Relaxed structures: Fm-3m Mg2Si(111) on Cmcm La3TaO7(110)

6 cells of Mg2Si(111) on 2 of La3TaO7(110), with [1-21] along [001]; the film is strained by +0.4% and +0.1% in the plane and +0.0% along its normal. The learned potential PET-MAD placed the film on the substrate, for up to three pairs of terminations. DFT then relaxed up to 6 Å on each side of the interface, with the rest of the substrate held and the rest of the film rigid, and the same atoms of each slab alone.

The interface (36 La, 84 Mg, 84 O, 42 Si and 12 Ta atoms), relaxed in r2SCAN+rVV10:
258
Lattice="0 7.7489 0 -13.4709 0 0 0 0 57.6" pbc="T T F"
La -12.542 7.46 7.261
La -5.806 7.46 7.261
O -7.102 5.897 7.549
O -0.366 5.897 7.549
O -7.123 1.553 7.751
O -0.387 1.553 7.751
La -9.271 2.221 7.794
La -2.535 2.221 7.794
O -10.286 0.122 8.061
O -3.55 0.122 8.061
O -10.578 4.067 8.13
O -3.842 4.067 8.13
La -7.648 5.717 9.734
La -0.913 5.717 9.734
O -12.449 7.399 9.681
O -5.714 7.399 9.681
O -10.97 1.979 9.802
O -4.234 1.979 9.802
O -8.654 3.411 9.854
O -1.919 3.411 9.854
Ta -10.69 3.961 10.024
Ta -3.955 3.961 10.024
Ta -10.513 0.047 10.062
Ta -3.777 0.047 10.062
La -6.746 1.91 10.142
La -0.011 1.91 10.142
O -8.613 0.313 10.331
O -1.878 0.313 10.331
O -12.562 4.203 10.26
O -5.826 4.203 10.26
O -10.191 5.848 10.354
O -3.456 5.848 10.354
O -10.864 0.252 11.98
O -4.128 0.252 11.98
O -10.579 3.675 12.033
O -3.843 3.675 12.033
O -7.368 5.85 12.132
O -0.632 5.85 12.132
O -7.106 1.937 12.479
O -0.371 1.937 12.479
La -11.779 5.812 12.674
La -5.043 5.812 12.674
La -8.416 0 13.13
La -1.681 0 13.13
La -8.416 3.875 13.13
La -1.681 3.875 13.13
La -11.789 1.937 13.586
La -5.054 1.937 13.586
O -9.726 5.812 13.781
O -2.991 5.812 13.781
O -9.511 1.937 14.1
O -2.776 1.937 14.1
O -12.675 4.141 14.315
O -5.939 4.141 14.315
O -12.675 7.482 14.315
O -5.939 7.482 14.315
O -13.321 1.937 15.847
O -6.585 1.937 15.847
O -8.247 4.141 15.871
O -1.511 4.141 15.871
O -8.247 7.482 15.871
O -1.511 7.482 15.871
La -10.105 5.812 16.085
La -3.369 5.812 16.085
Ta -13.048 0 16.252
Ta -6.312 0 16.252
Ta -13.048 3.875 16.252
Ta -6.312 3.875 16.252
La -9.255 1.937 16.418
La -2.52 1.937 16.418
O -11.113 0.267 16.632
O -4.378 0.267 16.632
O -11.113 3.608 16.632
O -4.378 3.608 16.632
O -12.775 5.812 16.656
O -6.039 5.812 16.656
O -13.421 0.267 18.188
O -6.685 0.267 18.188
O -13.421 3.608 18.188
O -6.685 3.608 18.188
O -9.849 5.812 18.403
O -3.113 5.812 18.403
O -9.633 1.937 18.722
O -2.898 1.937 18.722
La -7.571 5.812 18.917
La -0.835 5.812 18.917
La -10.944 0 19.373
La -4.208 0 19.373
La -10.944 3.875 19.373
La -4.208 3.875 19.373
La -7.581 1.937 19.829
La -0.846 1.937 19.829
O -12.295 5.78 20.021
O -5.514 5.84 20.115
O -12.033 1.995 20.282
O -5.266 1.925 20.396
O -1.809 4.118 20.541
O -8.573 7.503 20.475
O -8.349 4.211 20.613
O -2.066 7.522 20.577
O -10.775 7.482 21.907
O -10.736 4.122 22.004
O -9.116 1.988 22.054
O -2.465 1.961 22.245
O -4.032 4.175 22.158
O -0.108 0.35 22.294
La -12.528 5.845 22.331
Ta -8.852 0.009 22.425
La -5.913 5.815 22.425
Ta -8.873 3.889 22.465
Ta -2.123 3.93 22.46
Ta -1.986 0.073 22.56
O -6.942 0.324 22.557
La -11.77 1.87 22.626
La -5.048 1.882 22.749
O -0.195 3.558 22.8
O -3.964 7.37 22.788
O -6.913 3.559 22.924
O -1.663 5.831 22.876
O -8.566 5.868 22.986
O -9.554 0.43 24.257
O -1.882 0.25 24.548
O -9.155 3.674 24.462
O -2.462 3.8 24.505
O -11.892 5.519 24.51
O -5.481 5.388 24.714
O -11.954 2.282 24.892
La -3.336 6.026 24.937
O -5.08 1.91 25.12
La -13.359 3.897 25.297
La -9.916 6.018 25.27
Mg -10.076 2.068 25.352
La -6.804 3.722 25.403
Mg -3.338 2.608 25.873
Mg -1.102 0.432 26.43
Mg -5.512 0.679 26.698
Si -7.675 6.832 27.584
Si -12.413 6.856 27.577
Si -3.313 7.125 27.748
Si -1.266 2.908 27.78
Si -9.934 2.721 27.883
Si -5.573 3.073 28.053
Mg -10.05 7.705 28.364
Mg -12.47 1.71 28.486
Mg -1.218 5.537 28.471
Mg -5.334 5.654 28.515
Mg -7.595 1.559 28.706
Mg -8.078 4.46 28.693
Mg -11.348 4.773 28.669
Mg -3.383 1.774 28.867
Mg -12.454 6.934 30.413
Mg -1.12 2.964 30.491
Mg -7.733 6.864 30.479
Mg -3.305 6.901 30.488
Mg -10.045 2.817 30.566
Mg -5.547 3.01 30.65
Si -10.074 5.543 31.202
Si -12.33 1.692 31.414
Si -1.098 5.546 31.383
Si -5.562 5.584 31.43
Si -7.805 1.657 31.474
Si -3.325 1.681 31.538
Mg -10.067 0.388 32.348
Mg -5.577 0.388 32.348
Mg -1.087 0.388 32.348
Mg -12.312 4.263 32.348
Mg -7.822 4.263 32.348
Mg -3.332 4.263 32.348
Mg -12.312 1.68 34.174
Mg -7.822 1.68 34.174
Mg -3.332 1.68 34.174
Mg -10.067 5.554 34.174
Mg -5.577 5.554 34.174
Mg -1.087 5.554 34.174
Si -10.067 0.388 35.086
Si -5.577 0.388 35.086
Si -1.087 0.388 35.086
Si -12.312 4.263 35.086
Si -7.822 4.263 35.086
Si -3.332 4.263 35.086
Mg -10.067 2.971 35.999
Mg -5.577 2.971 35.999
Mg -1.087 2.971 35.999
Mg -12.312 6.846 35.999
Mg -7.822 6.846 35.999
Mg -3.332 6.846 35.999
Mg -10.067 0.388 37.824
Mg -5.577 0.388 37.824
Mg -1.087 0.388 37.824
Mg -12.312 4.263 37.824
Mg -7.822 4.263 37.824
Mg -3.332 4.263 37.824
Si -10.067 2.971 38.736
Si -5.577 2.971 38.736
Si -1.087 2.971 38.736
Si -12.312 6.846 38.736
Si -7.822 6.846 38.736
Si -3.332 6.846 38.736
Mg -12.312 1.68 39.649
Mg -7.822 1.68 39.649
Mg -3.332 1.68 39.649
Mg -10.067 5.554 39.649
Mg -5.577 5.554 39.649
Mg -1.087 5.554 39.649
Mg -10.067 2.971 41.474
Mg -5.577 2.971 41.474
Mg -1.087 2.971 41.474
Mg -12.312 6.846 41.474
Mg -7.822 6.846 41.474
Mg -3.332 6.846 41.474
Si -12.312 1.68 42.387
Si -7.822 1.68 42.387
Si -3.332 1.68 42.387
Si -10.067 5.554 42.387
Si -5.577 5.554 42.387
Si -1.087 5.554 42.387
Mg -10.067 0.388 43.299
Mg -5.577 0.388 43.299
Mg -1.087 0.388 43.299
Mg -12.312 4.263 43.299
Mg -7.822 4.263 43.299
Mg -3.332 4.263 43.299
Mg -12.312 1.68 45.125
Mg -7.822 1.68 45.125
Mg -3.332 1.68 45.125
Mg -10.067 5.554 45.125
Mg -5.577 5.554 45.125
Mg -1.087 5.554 45.125
Si -10.067 0.39 46.017
Si -5.577 0.39 46.017
Si -1.086 0.39 46.017
Si -12.312 4.264 46.017
Si -7.822 4.264 46.017
Si -3.331 4.264 46.017
Mg -10.066 2.973 46.949
Mg -5.576 2.973 46.949
Mg -1.086 2.973 46.949
Mg -12.311 6.848 46.949
Mg -7.821 6.848 46.949
Mg -3.331 6.848 46.949
Mg -10.066 0.388 48.728
Mg -5.576 0.388 48.728
Mg -1.086 0.388 48.728
Mg -12.311 4.263 48.728
Mg -7.821 4.263 48.728
Mg -3.331 4.263 48.728
Si -10.067 2.971 49.717
Si -5.577 2.971 49.717
Si -1.087 2.971 49.717
Si -12.313 6.846 49.717
Si -7.822 6.846 49.717
Si -3.332 6.846 49.717
Mg -12.312 1.682 50.389
Mg -7.822 1.682 50.389
Mg -3.332 1.682 50.389
Mg -10.067 5.556 50.389
Mg -5.577 5.556 50.389
Mg -1.087 5.556 50.389

The strained slab of Fm-3m Mg2Si(111) alone (84 Mg and 42 Si atoms), relaxed in r2SCAN+rVV10:
126
Lattice="0 7.7489 0 -13.4709 0 0 0 0 38.4" pbc="T T F"
Mg -10.07 0.368 7.545
Mg -5.58 0.368 7.545
Mg -1.09 0.368 7.544
Mg -12.316 4.243 7.545
Mg -7.826 4.243 7.544
Mg -3.335 4.244 7.544
Si -10.069 2.954 8.221
Si -5.579 2.955 8.221
Si -1.088 2.954 8.221
Si -12.314 6.829 8.222
Si -7.824 6.828 8.221
Si -3.334 6.829 8.221
Mg -12.313 1.662 9.214
Mg -7.822 1.662 9.213
Mg -3.332 1.662 9.214
Mg -10.067 5.536 9.214
Mg -5.577 5.536 9.214
Mg -1.087 5.537 9.214
Mg -10.068 2.952 10.992
Mg -5.578 2.952 10.992
Mg -1.088 2.952 10.993
Mg -12.313 6.826 10.993
Mg -7.823 6.827 10.992
Mg -3.333 6.826 10.992
Si -12.314 1.662 11.924
Si -7.824 1.662 11.925
Si -3.333 1.662 11.926
Si -10.069 5.537 11.926
Si -5.578 5.536 11.925
Si -1.088 5.537 11.926
Mg -10.068 0.371 12.816
Mg -5.578 0.371 12.816
Mg -1.088 0.371 12.816
Mg -12.313 4.246 12.816
Mg -7.823 4.246 12.816
Mg -3.333 4.246 12.816
Mg -12.313 1.663 14.641
Mg -7.823 1.663 14.641
Mg -3.333 1.663 14.641
Mg -10.068 5.537 14.641
Mg -5.578 5.537 14.641
Mg -1.088 5.537 14.641
Si -10.068 0.371 15.554
Si -5.578 0.371 15.554
Si -1.088 0.371 15.554
Si -12.313 4.246 15.554
Si -7.823 4.246 15.554
Si -3.333 4.246 15.554
Mg -10.068 2.954 16.466
Mg -5.578 2.954 16.466
Mg -1.088 2.954 16.466
Mg -12.313 6.829 16.466
Mg -7.823 6.829 16.466
Mg -3.333 6.829 16.466
Mg -10.068 0.371 18.291
Mg -5.578 0.371 18.291
Mg -1.088 0.371 18.291
Mg -12.313 4.246 18.291
Mg -7.823 4.246 18.291
Mg -3.333 4.246 18.291
Si -10.068 2.954 19.204
Si -5.578 2.954 19.204
Si -1.088 2.954 19.204
Si -12.313 6.829 19.204
Si -7.823 6.829 19.204
Si -3.333 6.829 19.204
Mg -12.313 1.663 20.117
Mg -7.823 1.663 20.117
Mg -3.333 1.663 20.117
Mg -10.068 5.537 20.117
Mg -5.578 5.537 20.117
Mg -1.088 5.537 20.117
Mg -10.068 2.954 21.942
Mg -5.578 2.954 21.942
Mg -1.088 2.954 21.942
Mg -12.313 6.829 21.942
Mg -7.823 6.829 21.942
Mg -3.333 6.829 21.942
Si -12.313 1.663 22.855
Si -7.823 1.663 22.855
Si -3.333 1.663 22.855
Si -10.068 5.537 22.855
Si -5.578 5.537 22.855
Si -1.088 5.537 22.855
Mg -10.068 0.371 23.767
Mg -5.578 0.371 23.767
Mg -1.088 0.371 23.767
Mg -12.313 4.246 23.767
Mg -7.823 4.246 23.767
Mg -3.333 4.246 23.767
Mg -12.313 1.663 25.592
Mg -7.823 1.663 25.592
Mg -3.333 1.663 25.592
Mg -10.068 5.537 25.592
Mg -5.578 5.537 25.592
Mg -1.088 5.537 25.592
Si -10.068 0.372 26.485
Si -5.577 0.372 26.485
Si -1.087 0.372 26.485
Si -12.313 4.247 26.485
Si -7.822 4.247 26.485
Si -3.332 4.247 26.485
Mg -10.067 2.956 27.417
Mg -5.577 2.956 27.417
Mg -1.086 2.956 27.417
Mg -12.312 6.83 27.417
Mg -7.822 6.83 27.417
Mg -3.331 6.83 27.417
Mg -10.067 0.371 29.195
Mg -5.577 0.371 29.195
Mg -1.086 0.371 29.195
Mg -12.312 4.245 29.195
Mg -7.822 4.245 29.195
Mg -3.331 4.245 29.195
Si -10.068 2.954 30.185
Si -5.578 2.954 30.185
Si -1.088 2.954 30.185
Si -12.313 6.828 30.185
Si -7.823 6.828 30.185
Si -3.333 6.828 30.185
Mg -12.313 1.665 30.856
Mg -7.823 1.665 30.856
Mg -3.333 1.665 30.856
Mg -10.068 5.539 30.856
Mg -5.578 5.539 30.856
Mg -1.088 5.539 30.856

The interface (36 La, 84 Mg, 84 O, 42 Si and 12 Ta atoms), relaxed in r2SCAN+rVV10:
258
Lattice="0 7.7489 0 -13.4709 0 0 0 0 60.48" pbc="T T F"
O -11.168 1.428 7.697
O -4.432 1.428 7.697
La -12.294 0.002 8.705
La -5.559 0.002 8.705
La -9.464 2.03 8.957
La -2.728 2.03 8.957
O -7.25 1.352 9.338
O -0.514 1.352 9.338
O -10.121 7.594 9.74
O -3.386 7.594 9.74
O -9.819 4.165 9.848
O -3.084 4.165 9.848
O -10.868 1.977 11.171
O -4.133 1.977 11.171
O -12.438 7.422 11.201
O -5.702 7.422 11.201
O -12.45 4.251 11.366
O -5.714 4.251 11.366
La -7.663 5.769 11.391
La -0.927 5.769 11.391
Ta -10.497 0.011 11.646
Ta -3.762 0.011 11.646
Ta -10.549 3.9 11.596
Ta -3.813 3.9 11.596
La -6.824 1.972 11.656
La -0.088 1.972 11.656
O -8.585 0.261 12.043
O -1.85 0.261 12.043
O -10.226 5.852 12.042
O -3.49 5.852 12.042
O -8.544 3.628 12.105
O -1.809 3.628 12.105
O -10.893 0.291 13.548
O -4.158 0.291 13.548
O -10.804 3.633 13.571
O -4.069 3.633 13.571
O -7.34 5.842 13.597
O -0.605 5.842 13.597
O -7.106 1.937 14.011
O -0.371 1.937 14.011
La -11.779 5.812 14.206
La -5.043 5.812 14.206
La -8.416 0 14.662
La -1.681 0 14.662
La -8.416 3.875 14.662
La -1.681 3.875 14.662
La -11.789 1.937 15.118
La -5.054 1.937 15.118
O -9.726 5.812 15.313
O -2.991 5.812 15.313
O -9.511 1.937 15.632
O -2.776 1.937 15.632
O -12.675 4.141 15.847
O -5.939 4.141 15.847
O -12.675 7.482 15.847
O -5.939 7.482 15.847
O -13.321 1.937 17.379
O -6.585 1.937 17.379
O -8.247 4.141 17.402
O -1.511 4.141 17.402
O -8.247 7.482 17.402
O -1.511 7.482 17.402
La -10.105 5.812 17.617
La -3.369 5.812 17.617
Ta -13.048 0 17.783
Ta -6.312 0 17.783
Ta -13.048 3.875 17.783
Ta -6.312 3.875 17.783
La -9.255 1.937 17.95
La -2.52 1.937 17.95
O -11.113 0.267 18.164
O -4.378 0.267 18.164
O -11.113 3.608 18.164
O -4.378 3.608 18.164
O -12.775 5.812 18.188
O -6.039 5.812 18.188
O -13.421 0.267 19.72
O -6.685 0.267 19.72
O -13.421 3.608 19.72
O -6.685 3.608 19.72
O -9.849 5.812 19.935
O -3.113 5.812 19.935
O -9.633 1.937 20.254
O -2.898 1.937 20.254
La -7.571 5.812 20.449
La -0.835 5.812 20.449
La -10.944 0 20.905
La -4.208 0 20.905
La -10.944 3.875 20.905
La -4.208 3.875 20.905
La -7.581 1.937 21.361
La -0.846 1.937 21.361
O -5.577 5.737 21.612
O -12.299 5.808 21.66
O -5.263 1.959 21.948
O -12.027 1.966 22.006
O -8.588 4.149 21.97
O -8.559 7.514 21.995
O -1.811 7.502 22.01
O -1.49 4.2 22.147
O -4.09 7.483 23.359
O -9.189 1.957 23.532
O -2.301 1.983 23.542
O -3.947 4.117 23.471
O -10.828 7.469 23.478
O -10.824 4.136 23.611
Ta -8.885 3.891 23.896
La -12.547 5.834 23.892
La -5.84 5.79 23.895
Ta -8.808 0.022 23.971
Ta -2.082 3.881 24.008
Ta -2.078 7.746 23.963
O -6.913 0.371 24.24
La -11.699 1.857 24.229
La -4.883 1.854 24.157
O -6.963 3.466 24.183
O -0.176 0.329 24.253
O -8.476 5.83 24.324
O -1.772 5.869 24.442
O -0.109 3.627 24.652
O -3.043 0.332 25.599
O -9.554 0.253 25.724
O -9.177 3.701 25.831
O -2.528 3.744 25.871
O -5.333 4.846 26.012
La -3.424 5.958 26.572
La -7.001 3.483 26.707
La -9.708 5.902 26.735
La -0.428 3.893 27.083
O -11.952 5.248 27.213
O -7.704 5.321 27.578
O -1.711 5.462 27.864
Mg -11.791 5.481 29.2
Mg -7.098 5.54 29.374
Mg -9.358 1.495 29.464
Mg -4.711 1.492 29.528
Mg -0.294 1.365 29.703
Mg -2.357 5.42 29.67
Si -11.585 2.805 30.117
Si -7.034 2.788 30.068
Si -4.744 6.673 30.124
Si -2.483 2.777 30.222
Si -9.402 6.705 30.177
Si -0.254 6.689 30.541
Mg -7.052 0.227 31.123
Mg -9.371 4.148 31.056
Mg -4.788 4.114 31.082
Mg -11.518 0.187 31.279
Mg -2.537 0.213 31.273
Mg -0.221 4.096 31.269
Mg -7.038 2.805 32.914
Mg -11.511 2.785 32.986
Mg -2.534 2.805 32.991
Mg -9.283 6.683 32.97
Mg -4.793 6.678 32.957
Mg -0.276 6.694 33.145
Si -7.032 0.221 33.875
Si -9.271 4.092 33.852
Si -4.793 4.093 33.864
Si -11.492 0.237 33.98
Si -2.561 0.223 33.961
Si -0.285 4.075 33.955
Mg -9.273 1.51 34.83
Mg -4.783 1.51 34.83
Mg -0.292 1.51 34.83
Mg -11.518 5.385 34.83
Mg -7.028 5.385 34.83
Mg -2.538 5.385 34.83
Mg -11.518 0.219 36.655
Mg -7.028 0.219 36.655
Mg -2.538 0.219 36.655
Mg -9.273 4.093 36.655
Mg -4.783 4.093 36.655
Mg -0.292 4.093 36.655
Si -9.273 1.51 37.568
Si -4.783 1.51 37.568
Si -0.292 1.51 37.568
Si -11.518 5.385 37.568
Si -7.028 5.385 37.568
Si -2.538 5.385 37.568
Mg -11.518 2.801 38.48
Mg -7.028 2.801 38.48
Mg -2.538 2.801 38.48
Mg -9.273 6.676 38.48
Mg -4.783 6.676 38.48
Mg -0.292 6.676 38.48
Mg -9.273 1.51 40.305
Mg -4.783 1.51 40.305
Mg -0.292 1.51 40.305
Mg -11.518 5.385 40.305
Mg -7.028 5.385 40.305
Mg -2.538 5.385 40.305
Si -11.518 2.801 41.218
Si -7.028 2.801 41.218
Si -2.538 2.801 41.218
Si -9.273 6.676 41.218
Si -4.783 6.676 41.218
Si -0.292 6.676 41.218
Mg -11.518 0.219 42.13
Mg -7.028 0.219 42.13
Mg -2.538 0.219 42.13
Mg -9.273 4.093 42.13
Mg -4.783 4.093 42.13
Mg -0.292 4.093 42.13
Mg -11.518 2.801 43.956
Mg -7.028 2.801 43.956
Mg -2.538 2.801 43.956
Mg -9.273 6.676 43.956
Mg -4.783 6.676 43.956
Mg -0.292 6.676 43.956
Si -11.518 0.219 44.868
Si -7.028 0.219 44.868
Si -2.538 0.219 44.868
Si -9.273 4.093 44.868
Si -4.783 4.093 44.868
Si -0.292 4.093 44.868
Mg -9.273 1.51 45.781
Mg -4.783 1.51 45.781
Mg -0.292 1.51 45.781
Mg -11.518 5.385 45.781
Mg -7.028 5.385 45.781
Mg -2.538 5.385 45.781
Mg -11.518 0.219 47.606
Mg -7.028 0.219 47.606
Mg -2.538 0.219 47.606
Mg -9.273 4.093 47.606
Mg -4.783 4.093 47.606
Mg -0.292 4.093 47.606
Si -9.272 1.509 48.499
Si -4.782 1.509 48.499
Si -0.292 1.509 48.499
Si -11.518 5.383 48.499
Si -7.027 5.383 48.499
Si -2.537 5.383 48.499
Mg -11.517 2.8 49.431
Mg -7.027 2.8 49.431
Mg -2.536 2.8 49.431
Mg -9.272 6.674 49.431
Mg -4.781 6.674 49.431
Mg -0.291 6.674 49.431
Mg -9.272 1.51 51.209
Mg -4.781 1.51 51.209
Mg -0.291 1.51 51.209
Mg -11.517 5.385 51.209
Mg -7.027 5.385 51.209
Mg -2.536 5.385 51.209
Si -11.518 2.802 52.199
Si -7.028 2.802 52.199
Si -2.538 2.802 52.199
Si -9.273 6.676 52.199
Si -4.783 6.676 52.199
Si -0.292 6.676 52.199
Mg -11.518 0.217 52.87
Mg -7.028 0.217 52.87
Mg -2.538 0.217 52.87
Mg -9.273 4.091 52.87
Mg -4.783 4.091 52.87
Mg -0.292 4.091 52.87

The interface (36 La, 84 Mg, 84 O, 42 Si and 12 Ta atoms), relaxed in r2SCAN+rVV10:
258
Lattice="0 7.7489 0 -13.4709 0 0 0 0 60.48" pbc="T T F"
O -11.256 6.614 7.203
O -4.521 6.614 7.203
La -9.476 5.746 8.13
La -2.741 5.746 8.13
La -12.337 7.738 8.615
La -5.601 7.738 8.615
O -7.397 6.452 8.842
O -0.661 6.452 8.842
O -10.229 7.333 9.659
O -3.493 7.333 9.659
O -9.849 4.261 9.756
O -3.114 4.261 9.756
O -12.527 7.537 11.128
O -5.792 7.537 11.128
O -11 1.951 11.156
O -4.265 1.951 11.156
La -7.606 5.791 11.246
La -0.87 5.791 11.246
O -12.48 4.189 11.303
O -5.745 4.189 11.303
Ta -10.561 3.84 11.512
Ta -3.826 3.84 11.512
Ta -10.531 0.029 11.554
Ta -3.796 0.029 11.554
La -6.874 2.006 11.688
La -0.139 2.006 11.688
O -8.619 0.316 11.889
O -1.884 0.316 11.889
O -8.582 3.607 12.03
O -1.847 3.607 12.03
O -10.322 5.845 11.98
O -3.586 5.845 11.98
O -10.881 0.274 13.473
O -4.146 0.274 13.473
O -10.819 3.614 13.488
O -4.083 3.614 13.488
O -7.341 5.863 13.554
O -0.605 5.863 13.554
O -7.106 1.937 13.931
O -0.371 1.937 13.931
La -11.779 5.812 14.126
La -5.043 5.812 14.126
La -8.416 0 14.582
La -1.681 0 14.582
La -8.416 3.875 14.582
La -1.681 3.875 14.582
La -11.789 1.937 15.038
La -5.054 1.937 15.038
O -9.726 5.812 15.233
O -2.991 5.812 15.233
O -9.511 1.937 15.552
O -2.776 1.937 15.552
O -12.675 4.141 15.768
O -5.939 4.141 15.768
O -12.675 7.482 15.768
O -5.939 7.482 15.768
O -13.321 1.937 17.299
O -6.585 1.937 17.299
O -8.247 4.141 17.323
O -1.511 4.141 17.323
O -8.247 7.482 17.323
O -1.511 7.482 17.323
La -10.105 5.812 17.538
La -3.369 5.812 17.538
Ta -13.048 0 17.704
Ta -6.312 0 17.704
Ta -13.048 3.875 17.704
Ta -6.312 3.875 17.704
La -9.255 1.937 17.87
La -2.52 1.937 17.87
O -11.113 0.267 18.085
O -4.378 0.267 18.085
O -11.113 3.608 18.085
O -4.378 3.608 18.085
O -12.775 5.812 18.109
O -6.039 5.812 18.109
O -13.421 0.267 19.64
O -6.685 0.267 19.64
O -13.421 3.608 19.64
O -6.685 3.608 19.64
O -9.849 5.812 19.855
O -3.113 5.812 19.855
O -9.633 1.937 20.175
O -2.898 1.937 20.175
La -7.571 5.812 20.369
La -0.835 5.812 20.369
La -10.944 0 20.826
La -4.208 0 20.826
La -10.944 3.875 20.826
La -4.208 3.875 20.826
La -7.581 1.937 21.282
La -0.846 1.937 21.282
O -12.306 5.786 21.604
O -5.584 5.769 21.593
O -5.285 2.009 21.808
O -12.018 1.991 21.865
O -8.569 7.495 21.909
O -1.79 7.476 21.928
O -8.526 4.144 21.95
O -1.678 4.139 22.012
O -4.054 7.494 23.25
O -2.294 1.957 23.449
O -10.779 7.479 23.377
O -9.056 1.969 23.473
O -10.742 4.167 23.619
O -3.973 4.166 23.573
La -12.49 5.865 23.809
La -5.689 5.891 23.781
Ta -8.832 3.889 23.863
Ta -2.073 3.881 23.933
Ta -8.794 7.682 23.874
Ta -2.081 7.697 23.87
O -6.884 0.324 24.072
La -4.989 1.915 24.104
O -0.185 0.316 24.177
La -11.714 1.881 24.183
O -6.838 3.669 24.26
O -8.367 5.822 24.276
O -1.682 5.821 24.287
O -0.078 3.66 24.444
O -3.051 0.33 25.537
O -9.537 0.361 25.631
O -2.36 3.354 25.822
O -9.054 3.488 25.836
O -5.2 2.71 26.418
O -11.898 2.356 26.626
La -6.956 3.975 26.706
La -0.289 3.529 26.897
La -3.41 1.667 27.261
La -9.742 1.776 27.288
O -7.657 2.448 28.09
O -1.49 2.279 28.272
Mg -6.812 2.192 29.779
Mg -1.922 2.279 30.116
Mg -8.93 6.119 30.186
Mg -4.385 6.136 30.153
Mg -13.4 6.182 30.226
Mg -11.244 2.22 30.473
Si -4.399 0.985 30.686
Si -6.653 4.854 30.735
Si -11.169 4.818 30.821
Si -8.99 0.915 30.879
Si -2.153 4.875 30.869
Si -13.359 0.912 31.087
Mg -4.433 3.498 31.685
Mg -6.651 7.474 31.747
Mg -8.831 3.512 31.775
Mg -2.179 7.449 31.844
Mg -13.432 3.58 31.911
Mg -11.158 7.355 31.924
Mg -8.923 0.932 33.634
Mg -4.425 0.959 33.569
Mg -11.133 4.796 33.645
Mg -6.637 4.858 33.564
Mg -2.2 4.851 33.628
Mg -13.382 0.934 33.731
Si -8.886 3.534 34.522
Si -4.424 3.532 34.5
Si -6.657 7.418 34.521
Si -13.4 3.547 34.585
Si -11.138 7.382 34.613
Si -2.193 7.42 34.573
Mg -11.151 2.245 35.466
Mg -6.66 2.245 35.466
Mg -2.17 2.245 35.466
Mg -13.396 6.12 35.466
Mg -8.905 6.12 35.466
Mg -4.415 6.12 35.466
Mg -13.396 3.537 37.291
Mg -8.905 3.537 37.291
Mg -4.415 3.537 37.291
Mg -11.151 7.411 37.291
Mg -6.66 7.411 37.291
Mg -2.17 7.411 37.291
Si -11.151 2.245 38.204
Si -6.66 2.245 38.204
Si -2.17 2.245 38.204
Si -13.396 6.12 38.204
Si -8.905 6.12 38.204
Si -4.415 6.12 38.204
Mg -13.396 0.954 39.116
Mg -8.905 0.954 39.116
Mg -4.415 0.954 39.116
Mg -11.151 4.828 39.116
Mg -6.66 4.828 39.116
Mg -2.17 4.828 39.116
Mg -11.151 2.245 40.942
Mg -6.66 2.245 40.942
Mg -2.17 2.245 40.942
Mg -13.396 6.12 40.942
Mg -8.905 6.12 40.942
Mg -4.415 6.12 40.942
Si -13.396 0.954 41.854
Si -8.905 0.954 41.854
Si -4.415 0.954 41.854
Si -11.151 4.828 41.854
Si -6.66 4.828 41.854
Si -2.17 4.828 41.854
Mg -13.396 3.537 42.767
Mg -8.905 3.537 42.767
Mg -4.415 3.537 42.767
Mg -11.151 7.411 42.767
Mg -6.66 7.411 42.767
Mg -2.17 7.411 42.767
Mg -13.396 0.954 44.592
Mg -8.905 0.954 44.592
Mg -4.415 0.954 44.592
Mg -11.151 4.828 44.592
Mg -6.66 4.828 44.592
Mg -2.17 4.828 44.592
Si -13.396 3.537 45.505
Si -8.905 3.537 45.505
Si -4.415 3.537 45.505
Si -11.151 7.411 45.505
Si -6.66 7.411 45.505
Si -2.17 7.411 45.505
Mg -11.151 2.245 46.417
Mg -6.66 2.245 46.417
Mg -2.17 2.245 46.417
Mg -13.396 6.12 46.417
Mg -8.905 6.12 46.417
Mg -4.415 6.12 46.417
Mg -13.396 3.537 48.242
Mg -8.905 3.537 48.242
Mg -4.415 3.537 48.242
Mg -11.151 7.411 48.242
Mg -6.66 7.411 48.242
Mg -2.17 7.411 48.242
Si -11.15 2.246 49.135
Si -6.66 2.246 49.135
Si -2.169 2.246 49.135
Si -13.395 6.121 49.135
Si -8.905 6.121 49.135
Si -4.415 6.121 49.135
Mg -13.395 0.955 50.067
Mg -8.904 0.955 50.067
Mg -4.414 0.955 50.067
Mg -11.149 4.83 50.067
Mg -6.659 4.83 50.067
Mg -2.169 4.83 50.067
Mg -11.149 2.245 51.846
Mg -6.659 2.245 51.846
Mg -2.169 2.245 51.846
Mg -13.395 6.119 51.846
Mg -8.904 6.119 51.846
Mg -4.414 6.119 51.846
Si -13.396 0.953 52.835
Si -8.906 0.953 52.835
Si -4.415 0.953 52.835
Si -11.151 4.828 52.835
Si -6.66 4.828 52.835
Si -2.17 4.828 52.835
Mg -13.396 3.539 53.506
Mg -8.905 3.539 53.506
Mg -4.415 3.539 53.506
Mg -11.151 7.413 53.506
Mg -6.66 7.413 53.506
Mg -2.17 7.413 53.506
